Relaxed structures from a DFT study of the reaction O-SiMe2(NMe2)* + H → O-SiMe(NMe2)(CH2)* + H2 (hydrogen abstraction by a radical; following O-H* + SiMe2(NMe2)2 → O-SiMe2(NMe2)* + HNMe2; the grafted Si is bonded to one O of the surface) on α-cristobalite SiO2(101) with 4.9 single silanols per nm²

They can include metastable forms and reference structures, such as a clean host or a free molecule. Learned potentials proposed many of the starting structures, and made any amorphous part.

A slab (C4H27NO64Si33), relaxed in r2SCAN+rVV10 with the first 40 atoms held:
129
Lattice="12.8567 0 0 -2.0524 12.6918 0 0 0 25" pbc="T T F"
H 7.08 2.814 6
H 3.353 5.987 6
H -0.375 9.16 6
H 8.755 12.333 6
H 1.73 0.184 6.474
H 10.859 3.357 6.474
H 7.132 6.53 6.474
H 3.405 9.703 6.474
O 5.86 1.102 7.332
O 2.133 4.275 7.332
O 11.262 7.448 7.332
O 7.535 10.621 7.332
Si 6.589 2.542 7.355
Si 2.862 5.715 7.355
Si -0.866 8.888 7.355
Si 8.264 12.061 7.355
Si 2.254 0.295 7.843
O 9.267 0.518 7.774
Si 11.383 3.467 7.843
O 5.539 3.691 7.774
Si 7.656 6.64 7.843
O 1.812 6.864 7.774
Si 3.929 9.813 7.843
O 10.941 10.037 7.774
O 0 2.816 7.898
O 9.129 5.989 7.898
O 5.402 9.162 7.898
O 1.675 12.335 7.898
Si 5.232 0.017 8.345
O 2.383 1.84 8.29
Si 1.505 3.19 8.345
O 11.512 5.013 8.29
Si 10.634 6.363 8.345
O 7.785 8.186 8.29
Si 6.907 9.536 8.345
O 4.058 11.358 8.29
O 7.806 2.577 8.414
O 4.078 5.75 8.414
O 0.351 8.923 8.414
O 9.481 12.096 8.414
Si 10.775 11.238 8.848
Si 9.107 1.72 8.853
O 10.408 2.677 8.863
Si 5.378 4.893 8.853
O 6.681 5.847 8.864
Si 1.65 8.066 8.857
O 2.954 9.02 8.863
O -0.774 12.187 8.866
O 5.257 0.622 9.842
O 1.535 3.827 9.825
O 10.665 7.005 9.822
O 6.93 10.175 9.824
O 10.519 10.664 10.335
O 8.931 1.155 10.355
O 5.186 4.33 10.357
O 1.46 7.512 10.364
O 0.104 2.128 11.224
O 9.196 5.332 11.213
O 5.46 8.518 11.232
Si 4.604 0.384 11.297
Si 0.864 3.559 11.261
Si 9.985 6.746 11.255
Si 6.255 9.931 11.262
O 1.737 11.678 11.292
O 3.604 1.617 11.612
O -0.171 4.752 11.597
O 8.962 7.947 11.591
O 5.248 11.142 11.602
Si 9.399 1.368 11.892
Si 5.658 4.542 11.893
Si 1.913 7.712 11.909
Si 11.032 10.837 11.857
O -0.362 10.186 12.002
O 10.872 0.761 12.148
O 7.13 3.935 12.138
O 3.391 7.115 12.159
O 9.513 2.935 12.273
O 5.765 6.107 12.277
O 2.006 9.266 12.333
O -1.682 12.395 12.268
O 5.756 0.393 12.433
Si 12.428 1.102 12.371
O 2.019 3.584 12.396
Si 8.678 4.31 12.367
O 11.139 6.749 12.389
Si 4.939 7.49 12.379
O 7.415 9.93 12.391
Si 1.144 10.635 12.388
Si 3.354 2.74 12.749
Si -0.398 5.881 12.738
Si 8.729 9.06 12.745
O 8.34 0.596 12.83
O 4.608 3.756 12.841
O 0.871 6.879 12.83
O 10.002 10.056 12.836
Si 5.05 12.247 12.778
O -0.176 1.802 13.825
O 8.904 5.026 13.818
O 5.169 8.194 13.836
O 1.224 11.359 13.824
H 0.745 1.8 14.124
O 3.012 2.018 14.171
H 9.801 4.963 14.173
O -0.739 5.154 14.157
H 6.077 8.173 14.17
O 8.397 8.321 14.158
H 4.932 10.553 14.217
O 4.895 11.516 14.214
H 3.466 1.185 14.342
H -0.398 4.262 14.288
H 8.699 7.411 14.258
H 2.286 7.743 15.005
H -1.678 10.956 15.017
H 3.018 9.323 15.282
H -0.116 7.452 15.374
Si 0.79 10.943 15.387
H -1.073 12.537 15.497
C 2.251 8.635 15.641
N 0.939 9.255 15.593
C -0.968 11.464 15.674
H -1.1 8.833 15.874
C -0.127 8.357 15.99
H 3.017 11.733 16.136
H 3.855 0.296 16.364
C 1.982 11.911 16.436
H 2.52 8.327 16.662
H -1.273 11.274 16.706
H -0.023 8.038 17.037
H 1.878 11.643 17.49

A slab (C4H27NO64Si33), relaxed in r2SCAN+rVV10 with the first 40 atoms held:
129
Lattice="12.8567 0 0 -2.0524 12.6918 0 0 0 25" pbc="T T F"
H 7.08 2.814 6
H 3.353 5.987 6
H -0.375 9.16 6
H 8.755 12.333 6
H 1.73 0.184 6.474
H 10.859 3.357 6.474
H 7.132 6.53 6.474
H 3.405 9.703 6.474
O 5.86 1.102 7.332
O 2.133 4.275 7.332
O 11.262 7.448 7.332
O 7.535 10.621 7.332
Si 6.589 2.542 7.355
Si 2.862 5.715 7.355
Si -0.866 8.888 7.355
Si 8.264 12.061 7.355
Si 2.254 0.295 7.843
O 9.267 0.518 7.774
Si 11.383 3.467 7.843
O 5.539 3.691 7.774
Si 7.656 6.64 7.843
O 1.812 6.864 7.774
Si 3.929 9.813 7.843
O 10.941 10.037 7.774
O 0 2.816 7.898
O 9.129 5.989 7.898
O 5.402 9.162 7.898
O 1.675 12.335 7.898
Si 5.232 0.017 8.345
O 2.383 1.84 8.29
Si 1.505 3.19 8.345
O 11.512 5.013 8.29
Si 10.634 6.363 8.345
O 7.785 8.186 8.29
Si 6.907 9.536 8.345
O 4.058 11.358 8.29
O 7.806 2.577 8.414
O 4.078 5.75 8.414
O 0.351 8.923 8.414
O 9.481 12.096 8.414
Si 10.775 11.238 8.849
Si 9.107 1.721 8.852
O 10.409 2.676 8.863
Si 5.378 4.893 8.854
O 6.681 5.847 8.864
Si 1.65 8.067 8.856
O 2.955 9.019 8.863
O -0.774 12.187 8.866
O 5.258 0.617 9.844
O 1.539 3.825 9.825
O 10.665 7.004 9.823
O 6.934 10.169 9.826
O 10.523 10.668 10.34
O 8.923 1.16 10.354
O 5.185 4.336 10.36
O 1.453 7.524 10.366
O 0.102 2.12 11.212
O 9.182 5.334 11.206
O 5.451 8.517 11.234
Si 4.603 0.375 11.297
Si 0.863 3.55 11.258
Si 9.98 6.744 11.252
Si 6.254 9.927 11.263
O 1.734 11.668 11.294
O 3.604 1.61 11.608
O -0.177 4.739 11.589
O 8.965 7.951 11.588
O 5.251 11.145 11.591
Si 9.388 1.374 11.891
Si 5.647 4.547 11.899
Si 1.9 7.712 11.913
Si 11.024 10.842 11.866
O -0.369 10.193 12.027
O 10.862 0.765 12.139
O 7.121 3.942 12.149
O 3.378 7.115 12.155
O 9.503 2.94 12.275
O 5.752 6.111 12.29
O -1.694 12.399 12.282
O 5.751 0.38 12.436
Si 12.416 1.108 12.366
O 2.013 3.571 12.396
Si 8.669 4.317 12.367
O 11.131 6.733 12.388
Si 4.924 7.495 12.382
O 1.988 9.261 12.364
O 7.408 9.919 12.396
Si 1.14 10.64 12.403
Si 3.351 2.729 12.748
Si -0.405 5.863 12.733
Si 8.727 9.056 12.749
O 8.332 0.601 12.831
O 4.597 3.755 12.842
O 0.859 6.866 12.822
O 9.992 10.063 12.844
Si 5.051 12.241 12.775
O -0.201 1.825 13.814
O 8.902 5.041 13.813
O 5.135 8.208 13.837
O 1.228 11.383 13.831
H 0.709 1.787 14.143
O 3.024 1.993 14.167
H 9.802 4.981 14.165
O -0.738 5.13 14.151
H 8.68 7.383 14.234
H 6.039 8.194 14.183
O 8.408 8.306 14.159
H 4.879 10.532 14.189
O 4.922 11.495 14.205
H 3.421 1.12 14.279
H -0.431 4.221 14.257
H -0.671 7.795 14.89
H -1.594 11.584 15.024
H 1.801 7.595 15.085
Si 0.802 10.975 15.404
H -1.457 9.26 15.479
C -0.621 8.582 15.65
N 0.644 9.288 15.588
H 2.724 8.976 15.683
H 1.372 0.203 15.767
C 1.791 8.423 15.802
C -0.82 11.811 15.76
H 3.16 11.358 16.083
H 4.216 0.067 16.42
C 2.177 11.665 16.442
H -0.762 8.102 16.628
H -1.199 11.528 16.744
H 1.78 7.989 16.812
H 2.074 11.358 17.485

A slab (C4H27NO64Si33), relaxed in r2SCAN+rVV10 with the first 40 atoms held:
129
Lattice="12.8567 0 0 -2.0524 12.6918 0 0 0 25" pbc="T T F"
H 7.08 2.814 6
H 3.353 5.987 6
H -0.375 9.16 6
H 8.755 12.333 6
H 1.73 0.184 6.474
H 10.859 3.357 6.474
H 7.132 6.53 6.474
H 3.405 9.703 6.474
O 5.86 1.102 7.332
O 2.133 4.275 7.332
O 11.262 7.448 7.332
O 7.535 10.621 7.332
Si 6.589 2.542 7.355
Si 2.862 5.715 7.355
Si -0.866 8.888 7.355
Si 8.264 12.061 7.355
Si 2.254 0.294 7.843
O 9.266 0.518 7.774
Si 11.383 3.467 7.843
O 5.539 3.691 7.774
Si 7.656 6.64 7.843
O 1.812 6.864 7.774
Si 3.929 9.813 7.843
O 10.942 10.037 7.774
O 0 2.816 7.898
O 9.129 5.989 7.898
O 5.402 9.162 7.898
O 1.675 12.335 7.898
Si 5.232 0.017 8.345
O 2.383 1.84 8.29
Si 1.505 3.19 8.345
O 11.512 5.013 8.29
Si 10.634 6.363 8.345
O 7.785 8.186 8.29
Si 6.907 9.536 8.345
O 4.058 11.358 8.29
O 7.806 2.577 8.414
O 4.078 5.75 8.414
O 0.351 8.923 8.414
O 9.48 12.096 8.414
Si 9.107 1.721 8.849
Si 10.775 11.238 8.85
O 10.408 2.677 8.863
Si 5.376 4.888 8.854
O 6.678 5.846 8.865
Si 1.651 8.069 8.862
O 2.957 9.018 8.862
O -0.775 12.189 8.865
O 5.285 0.654 9.822
O 1.531 3.825 9.828
O 10.658 7.005 9.823
O 6.909 10.161 9.832
O 8.928 1.149 10.348
O 5.183 4.287 10.343
O 10.529 10.671 10.341
O 1.467 7.552 10.386
Si 4.592 0.381 11.247
O 0.062 2.168 11.24
O 9.163 5.365 11.225
O 1.768 11.651 11.188
Si 0.865 3.576 11.27
Si 9.974 6.767 11.258
O 5.479 8.526 11.317
Si 6.26 9.946 11.291
O 3.554 1.585 11.544
O -0.136 4.796 11.61
O 8.97 7.984 11.596
O 5.258 11.168 11.618
Si 9.397 1.386 11.878
Si 5.641 4.493 11.884
Si 1.914 7.752 11.936
Si 11.049 10.866 11.861
O -0.336 10.24 12.008
O 7.124 3.91 12.143
O 10.858 0.76 12.153
O 9.527 2.956 12.235
O 5.729 6.061 12.238
O 3.381 7.135 12.19
O -1.678 12.43 12.252
O 5.729 0.414 12.399
Si 12.41 1.121 12.376
O 2.022 3.559 12.403
Si 8.667 4.315 12.363
O 11.128 6.759 12.392
Si 4.942 7.458 12.42
O 2.01 9.303 12.391
O 7.442 9.982 12.394
Si 1.175 10.693 12.366
Si 3.341 2.671 12.725
Si 8.747 9.101 12.749
O 8.324 0.643 12.826
O 4.605 3.678 12.83
Si -0.395 5.917 12.75
O 10.028 10.083 12.846
Si 5.033 12.294 12.758
O 0.855 6.935 12.855
O 1.244 11.533 13.743
O -0.208 1.796 13.843
O 8.896 4.996 13.829
O 5.183 8.038 13.916
H 3.155 0.896 14.045
O 3.044 1.861 14.111
H 0.703 1.759 14.167
H 9.808 4.97 14.152
O -0.743 5.187 14.167
H 6.099 8.214 14.17
O 8.396 8.369 14.163
O 4.866 11.576 14.186
H -0.378 4.307 14.309
H 8.718 7.47 14.286
H 1.916 11.34 14.498
H 3.516 9.247 15.059
H 5.373 1.408 15.365
H 1.814 9.206 15.545
H 7.1 1.498 15.704
Si 4.333 11.859 15.71
C 2.803 9.597 15.805
N 2.762 11.067 15.824
C 6.172 0.988 15.981
H 5.699 10.026 16.624
H 0.841 11.135 16.665
H 3.087 9.187 16.782
C 1.834 11.555 16.848
H 6.528 11.573 16.777
H 1.754 12.641 16.801
C 5.556 11.082 16.865
H 5.962 1.235 17.023
H 5.237 11.152 17.908
H 2.142 11.267 17.862

A slab (C4H27NO64Si33), relaxed in r2SCAN+rVV10 with the first 40 atoms held:
129
Lattice="12.8567 0 0 -2.0524 12.6918 0 0 0 25" pbc="T T F"
H 7.08 2.814 6
H 3.353 5.987 6
H -0.375 9.16 6
H 8.755 12.333 6
H 1.73 0.184 6.474
H 10.859 3.357 6.474
H 7.132 6.53 6.474
H 3.405 9.703 6.474
O 5.86 1.102 7.332
O 2.133 4.275 7.332
O 11.262 7.448 7.332
O 7.535 10.621 7.332
Si 6.589 2.542 7.355
Si 2.862 5.715 7.355
Si -0.866 8.888 7.355
Si 8.264 12.061 7.355
Si 2.254 0.295 7.843
O 9.267 0.518 7.774
Si 11.383 3.467 7.843
O 5.539 3.691 7.774
Si 7.656 6.64 7.843
O 1.812 6.864 7.774
Si 3.929 9.813 7.843
O 10.941 10.037 7.774
O 0 2.816 7.898
O 9.129 5.989 7.898
O 5.402 9.162 7.898
O 1.675 12.335 7.898
Si 5.232 0.017 8.345
O 2.383 1.84 8.29
Si 1.505 3.19 8.345
O 11.512 5.013 8.29
Si 10.634 6.363 8.345
O 7.785 8.186 8.29
Si 6.907 9.536 8.345
O 4.058 11.358 8.29
O 7.806 2.577 8.414
O 4.078 5.75 8.414
O 0.351 8.923 8.414
O 9.481 12.096 8.414
Si 9.107 1.721 8.848
Si 10.776 11.238 8.85
O 10.407 2.678 8.863
Si 5.377 4.888 8.854
O 6.678 5.846 8.865
Si 1.651 8.069 8.862
O 2.957 9.018 8.862
O -0.775 12.189 8.865
O 5.284 0.652 9.822
O 1.532 3.826 9.827
O 10.66 7.005 9.823
O 6.906 10.161 9.833
O 8.929 1.15 10.347
O 5.182 4.286 10.342
O 10.529 10.672 10.341
O 1.466 7.552 10.386
Si 4.592 0.378 11.247
O 0.064 2.164 11.236
O 9.16 5.364 11.221
O 1.768 11.648 11.189
Si 0.865 3.573 11.268
Si 9.973 6.765 11.257
O 5.476 8.525 11.316
Si 6.258 9.943 11.292
O 3.553 1.582 11.543
O -0.139 4.792 11.608
O 8.971 7.982 11.593
O 5.258 11.166 11.624
Si 9.397 1.388 11.878
Si 5.639 4.491 11.883
Si 1.912 7.75 11.936
Si 11.047 10.866 11.862
O -0.338 10.24 12.009
O 7.122 3.91 12.142
O 10.857 0.763 12.154
O 9.526 2.958 12.236
O 5.727 6.059 12.238
O 3.379 7.133 12.19
O -1.681 12.429 12.256
O 5.728 0.412 12.4
Si 12.409 1.122 12.374
O 2.021 3.558 12.401
Si 8.664 4.317 12.36
O 11.126 6.754 12.393
Si 4.94 7.456 12.419
O 2.006 9.3 12.392
O 7.441 9.977 12.395
Si 1.173 10.691 12.368
Si 3.339 2.669 12.724
Si -0.397 5.912 12.749
Si 8.747 9.096 12.749
O 8.323 0.645 12.825
O 4.603 3.676 12.829
O 10.026 10.081 12.846
Si 5.034 12.295 12.761
O 0.852 6.931 12.853
O 1.243 11.532 13.744
O -0.206 1.805 13.839
O 8.893 5.003 13.825
O 5.181 8.037 13.915
H 3.15 0.894 14.044
O 3.038 1.859 14.109
H 9.804 4.976 14.15
H 0.704 1.768 14.162
O -0.741 5.178 14.165
H 6.097 8.212 14.17
O 8.4 8.36 14.161
O 4.869 11.583 14.192
H -0.395 4.288 14.292
H 8.706 7.453 14.272
H 1.915 11.339 14.5
H 3.535 9.258 15.059
H 5.345 1.412 15.349
H 1.835 9.197 15.546
H 7.071 1.521 15.689
Si 4.326 11.875 15.712
C 2.819 9.6 15.805
N 2.762 11.07 15.823
C 6.149 1.004 15.968
H 5.719 10.068 16.638
H 0.842 11.118 16.669
H 3.107 9.194 16.782
H 6.509 11.633 16.816
H 1.742 12.632 16.808
C 5.548 11.119 16.882
C 1.831 11.546 16.851
H 5.935 1.255 17.008
H 5.208 11.175 17.919
H 2.143 11.257 17.863

A slab (C4H26NO64Si33, net moment 1 μB), relaxed in r2SCAN+rVV10 with the first 40 atoms held:
128
Lattice="12.8567 0 0 -2.0524 12.6918 0 0 0 25" pbc="T T F"
H 7.08 2.814 6
H 3.353 5.987 6
H -0.375 9.16 6
H 8.755 12.333 6
H 1.73 0.184 6.474
H 10.859 3.357 6.474
H 7.132 6.53 6.474
H 3.405 9.703 6.474
O 5.86 1.102 7.332
O 2.133 4.275 7.332
O 11.262 7.448 7.332
O 7.535 10.621 7.332
Si 6.589 2.542 7.355
Si 2.862 5.715 7.355
Si -0.866 8.888 7.355
Si 8.264 12.061 7.355
Si 2.254 0.295 7.843
O 9.267 0.518 7.774
Si 11.383 3.467 7.843
O 5.539 3.691 7.774
Si 7.656 6.64 7.843
O 1.812 6.864 7.774
Si 3.929 9.813 7.843
O 10.941 10.037 7.774
O 0 2.816 7.898
O 9.129 5.989 7.898
O 5.402 9.162 7.898
O 1.675 12.335 7.898
Si 5.232 0.017 8.345
O 2.383 1.84 8.29
Si 1.505 3.19 8.345
O 11.512 5.013 8.29
Si 10.634 6.363 8.345
O 7.785 8.186 8.29
Si 6.907 9.536 8.345
O 4.058 11.358 8.29
O 7.806 2.577 8.414
O 4.078 5.75 8.414
O 0.351 8.923 8.414
O 9.481 12.096 8.414
Si 9.108 1.722 8.848
Si 10.777 11.238 8.85
O 10.408 2.678 8.862
Si 5.377 4.89 8.854
O 6.679 5.847 8.864
Si 1.649 8.067 8.857
O 2.955 9.018 8.864
O -0.773 12.189 8.865
O 5.273 0.642 9.829
O 1.534 3.832 9.824
O 10.672 7.009 9.819
O 6.904 10.151 9.84
O 8.935 1.154 10.349
O 5.186 4.297 10.346
O 10.539 10.674 10.344
O 1.445 7.526 10.368
O 0.098 2.147 11.231
O 9.166 5.363 11.202
Si 9.98 6.763 11.248
O 1.764 11.661 11.236
Si 4.602 0.386 11.268
Si 0.871 3.571 11.265
O 5.458 8.536 11.334
Si 6.261 9.943 11.306
O 3.568 1.591 11.573
O -0.155 4.77 11.604
O 8.976 7.981 11.574
O 5.281 11.179 11.645
Si 9.413 1.397 11.876
Si 5.654 4.505 11.884
Si 1.909 7.704 11.911
Si 11.052 10.86 11.867
O -0.332 10.228 12.019
O 10.874 0.769 12.143
O 7.135 3.914 12.134
O 3.376 7.079 12.131
O 9.545 2.968 12.23
O 5.752 6.073 12.245
O -1.669 12.42 12.272
O 5.745 0.421 12.41
Si 12.427 1.119 12.375
O 2.031 3.582 12.393
Si 8.676 4.322 12.35
O 11.128 6.749 12.387
Si 4.92 7.447 12.414
O 2.02 9.258 12.356
O 7.442 9.951 12.414
Si 1.188 10.643 12.363
Si 3.347 2.699 12.734
Si -0.405 5.892 12.746
Si 8.759 9.075 12.749
O 8.343 0.662 12.829
O 4.615 3.699 12.833
O 0.856 6.899 12.843
O 10.028 10.074 12.843
Si 5.054 12.313 12.782
O -0.194 1.813 13.834
O 8.905 5.024 13.808
O 1.302 11.421 13.791
O 5.072 8.022 13.923
H 3.224 0.98 14.148
O 3.017 1.925 14.132
H 9.811 4.98 14.145
H 0.716 1.783 14.162
O -0.758 5.163 14.16
H 8.718 7.387 14.218
O 8.458 8.314 14.156
O 4.899 11.623 14.214
H -0.412 4.273 14.294
H 5.966 8.166 14.253
H 1.857 11.008 14.489
H 6.699 10.135 15.097
H 3.233 9.276 15.284
H 5.082 0.906 15.597
C 3.079 10.213 15.815
Si 4.355 11.535 15.753
C 6.708 10.137 16.185
C 5.752 0.473 16.344
H 6.564 1.185 16.506
H 6.532 9.113 16.546
H 7.713 10.43 16.507
H 2.341 10.151 16.611
N 5.726 11.077 16.69
H 5.184 0.385 17.273
C 5.74 11.198 18.132
H 6.722 11.545 18.473
H 4.995 11.92 18.466
H 5.536 10.24 18.631

A slab (C4H26NO64Si33, net moment 1 μB), relaxed in r2SCAN+rVV10 with the first 40 atoms held:
128
Lattice="12.8567 0 0 -2.0524 12.6918 0 0 0 25" pbc="T T F"
H 7.08 2.814 6
H 3.353 5.987 6
H -0.375 9.16 6
H 8.755 12.333 6
H 1.73 0.184 6.474
H 10.859 3.357 6.474
H 7.132 6.53 6.474
H 3.405 9.703 6.474
O 5.86 1.102 7.332
O 2.133 4.275 7.332
O 11.262 7.448 7.332
O 7.535 10.621 7.332
Si 6.589 2.542 7.355
Si 2.862 5.715 7.355
Si -0.866 8.888 7.355
Si 8.264 12.061 7.355
Si 2.254 0.295 7.843
O 9.267 0.518 7.774
Si 11.383 3.467 7.843
O 5.539 3.691 7.774
Si 7.656 6.64 7.843
O 1.812 6.864 7.774
Si 3.929 9.813 7.843
O 10.941 10.037 7.774
O 0 2.816 7.898
O 9.129 5.989 7.898
O 5.402 9.162 7.898
O 1.675 12.335 7.898
Si 5.232 0.017 8.345
O 2.383 1.84 8.29
Si 1.505 3.19 8.345
O 11.512 5.013 8.29
Si 10.634 6.363 8.345
O 7.785 8.186 8.29
Si 6.907 9.536 8.345
O 4.058 11.358 8.29
O 7.806 2.577 8.414
O 4.078 5.75 8.414
O 0.351 8.923 8.414
O 9.481 12.096 8.414
Si 9.107 1.721 8.848
Si 10.776 11.238 8.85
O 10.408 2.678 8.863
Si 5.376 4.888 8.854
O 6.678 5.846 8.865
Si 1.651 8.069 8.862
O 2.957 9.018 8.862
O -0.774 12.189 8.865
O 5.286 0.651 9.823
O 1.532 3.828 9.826
O 10.661 7.004 9.823
O 6.905 10.16 9.834
O 8.929 1.15 10.347
O 5.182 4.285 10.342
O 10.529 10.673 10.342
O 1.464 7.552 10.385
Si 4.594 0.375 11.248
O 0.068 2.161 11.233
O 9.16 5.363 11.218
O 1.772 11.643 11.189
Si 0.865 3.572 11.267
Si 9.974 6.763 11.256
O 5.479 8.519 11.316
Si 6.26 9.939 11.294
O 3.553 1.577 11.543
O -0.14 4.788 11.608
O 8.972 7.98 11.593
O 5.259 11.158 11.635
Si 9.399 1.388 11.876
Si 5.639 4.487 11.884
Si 1.911 7.746 11.935
Si 11.048 10.865 11.863
O -0.336 10.239 12.008
O 7.124 3.906 12.14
O 10.859 0.763 12.151
O 9.528 2.958 12.236
O 5.726 6.054 12.242
O 3.379 7.128 12.184
O -1.68 12.428 12.258
O 5.729 0.408 12.401
Si 12.411 1.122 12.374
O 2.024 3.558 12.398
Si 8.665 4.316 12.358
O 11.126 6.751 12.393
Si 4.939 7.452 12.418
O 2.006 9.296 12.395
O 7.443 9.972 12.397
Si 1.175 10.687 12.367
Si 3.338 2.666 12.722
Si -0.397 5.908 12.75
O 8.325 0.645 12.823
O 4.605 3.668 12.829
Si 8.75 9.093 12.75
O 10.028 10.079 12.846
Si 5.037 12.295 12.764
O 0.853 6.927 12.852
O 1.241 11.531 13.743
O -0.205 1.809 13.836
O 8.892 5.005 13.822
O 5.172 8.035 13.914
H 3.138 0.889 14.038
O 3.03 1.855 14.105
H 9.802 4.975 14.149
H 0.706 1.771 14.161
O -0.742 5.174 14.165
H 6.085 8.207 14.178
O 8.409 8.355 14.163
O 4.873 11.595 14.203
H -0.399 4.282 14.29
H 8.707 7.444 14.266
H 1.916 11.35 14.496
H 3.578 9.299 15.071
H 5.277 1.432 15.299
H 1.873 9.214 15.539
H 7.002 1.595 15.629
Si 4.317 11.934 15.706
C 2.849 9.629 15.81
N 2.769 11.099 15.829
C 6.094 1.061 15.922
H 6.302 10.546 16.617
H 0.844 11.12 16.661
H 3.134 9.228 16.789
H 1.724 12.645 16.812
C 5.532 11.256 16.9
C 1.826 11.561 16.852
H 5.878 1.328 16.958
H 2.137 11.27 17.864
H 5.532 11.52 17.953

A slab (C4H26NO64Si33, net moment 1 μB), relaxed in r2SCAN+rVV10 with the first 40 atoms held:
128
Lattice="12.8567 0 0 -2.0524 12.6918 0 0 0 25" pbc="T T F"
H 7.08 2.814 6
H 3.353 5.987 6
H -0.375 9.16 6
H 8.755 12.333 6
H 1.73 0.184 6.474
H 10.859 3.357 6.474
H 7.132 6.53 6.474
H 3.405 9.703 6.474
O 5.86 1.102 7.332
O 2.133 4.275 7.332
O 11.262 7.448 7.332
O 7.535 10.621 7.332
Si 6.589 2.542 7.355
Si 2.862 5.715 7.355
Si -0.866 8.888 7.355
Si 8.264 12.061 7.355
Si 2.254 0.295 7.843
O 9.267 0.518 7.774
Si 11.383 3.467 7.843
O 5.539 3.691 7.774
Si 7.656 6.64 7.843
O 1.812 6.864 7.774
Si 3.929 9.813 7.843
O 10.941 10.037 7.774
O 0 2.816 7.898
O 9.129 5.989 7.898
O 5.402 9.162 7.898
O 1.675 12.335 7.898
Si 5.232 0.017 8.345
O 2.383 1.84 8.29
Si 1.505 3.19 8.345
O 11.512 5.013 8.29
Si 10.634 6.363 8.345
O 7.785 8.186 8.29
Si 6.907 9.536 8.345
O 4.058 11.358 8.29
O 7.806 2.577 8.414
O 4.078 5.75 8.414
O 0.351 8.923 8.414
O 9.481 12.096 8.414
Si 9.107 1.721 8.848
Si 10.775 11.238 8.85
O 10.407 2.678 8.863
Si 5.376 4.888 8.853
O 6.678 5.846 8.865
Si 1.651 8.069 8.862
O 2.957 9.018 8.862
O -0.775 12.189 8.865
O 5.28 0.654 9.822
O 1.532 3.829 9.825
O 10.663 7.004 9.823
O 6.902 10.164 9.832
O 8.933 1.149 10.348
O 5.183 4.281 10.34
O 10.527 10.669 10.34
O 1.471 7.547 10.385
Si 4.592 0.381 11.25
O 0.075 2.162 11.237
O 9.164 5.362 11.218
O 1.77 11.65 11.192
Si 0.868 3.575 11.268
Si 9.977 6.763 11.256
O 5.479 8.522 11.311
Si 6.26 9.941 11.294
O 3.554 1.583 11.554
O -0.141 4.79 11.607
O 8.973 7.979 11.591
O 5.257 11.157 11.644
Si 9.404 1.387 11.878
Si 5.644 4.487 11.879
Si 1.917 7.746 11.935
Si 11.05 10.861 11.859
O -0.335 10.233 11.999
O 7.127 3.904 12.139
O 10.865 0.764 12.154
O 9.532 2.957 12.235
O 5.734 6.056 12.229
O 3.385 7.131 12.193
O -1.676 12.424 12.252
O 5.735 0.418 12.395
Si 12.419 1.119 12.375
O 2.028 3.572 12.397
Si 8.669 4.314 12.358
O 11.128 6.753 12.393
Si 4.947 7.452 12.415
O 2.011 9.297 12.387
O 7.446 9.973 12.393
Si 1.174 10.686 12.366
Si 3.338 2.676 12.729
Si -0.394 5.911 12.749
Si 8.751 9.093 12.748
O 8.33 0.643 12.824
O 4.611 3.674 12.831
O 10.031 10.076 12.845
Si 5.036 12.3 12.767
O 0.857 6.928 12.851
O 1.24 11.519 13.745
O -0.191 1.799 13.839
O 8.894 5.003 13.822
O 5.201 8.03 13.91
H 3.191 0.929 14.094
O 3.014 1.885 14.118
H 0.723 1.766 14.155
H 9.802 4.97 14.153
O -0.738 5.179 14.166
H 6.119 8.193 14.163
O 8.402 8.354 14.159
O 4.86 11.615 14.212
H -0.386 4.291 14.298
H 8.714 7.448 14.27
H 1.898 11.306 14.508
H 6.115 1.744 15.025
H 3.638 9.279 15.052
H 1.943 9.112 15.531
Si 4.252 11.946 15.696
C 5.921 1.045 15.834
C 2.899 9.573 15.797
N 2.749 11.036 15.822
H 5.541 1.516 16.735
H 0.834 10.961 16.677
H 3.207 9.181 16.774
H 5.701 10.297 16.8
H 1.64 12.528 16.814
C 1.795 11.45 16.855
H 6.418 11.908 16.864
C 5.48 11.356 16.953
H 2.132 11.177 17.864
H 5.11 11.484 17.972
